Computed properties of Nb5Al2C2N (R-3m)

Nb5Al2C2N was built from Ti5Al2C2N (R-3m; itself a constructed crystal) by replacing Ti by Nb.

Method
r2SCAN: meta-GGA DFT (VASP), gave the structure
PBEsol: plane-wave DFT (VASP), relaxed for itself
PET-OMat-S: machine-learned potential, relaxed for itself

Computing times, on virtual CPUs of a shared Intel Xeon server
Method | k-points | One run
r2SCAN (VASP) | 12×12×12 | 3.6 min on 16 CPUs
PBEsol (VASP) | 12×12×12 | 3.2 min on 8 CPUs
OFR2 (VASP) | 12×12×12 | 3.7 min on 8 CPUs
r2SCAN+rVV10 (VASP) | 12×12×12 | 8.7 min on 8 CPUs
PET-OMat-S | n/a | under 1 s on 1 CPU
One run is the wall time to compute the 10-atom cell from scratch, at fixed geometry with those k-points, plus any analysis of its bands, orbitals and charges, which differs between methods.

The formation energy's elemental references include diamond-cubic C. The density of states is a broadened average over interpolated bands, and can be 20% or more from the value at the Fermi level itself.

Structure
Trigonal, R-3m (No. 166, hexagonal axes), with a = 3.069 Å, c = 50.256 Å
C 6c (0, 0, 0.3598)
N 3b (0, 0, 1/2)
Al 6c (0, 0, 0.0964)
Nb 3a (0, 0, 0), 6c (0, 0, 0.1929), 6c (0, 0, 0.2817)

Properties
Formation energy (eV/atom): r2SCAN gives −0.739, PBEsol gives −0.719, PET-OMat-S gives −0.606
Volume per atom (Å³): r2SCAN gives 13.66, PBEsol gives 13.47, PET-OMat-S gives 14.04
Bulk modulus (GPa): PET-OMat-S gives 183
Density of states at E_F (states/eV per atom): r2SCAN gives 0.26, PBEsol gives 0.34

It has no band gap in r2SCAN, and the states at the Fermi level are mainly Nb d.

Stability
At 0 K, PET-OMat-S finds no imaginary vibration in a supercell of 40 atoms.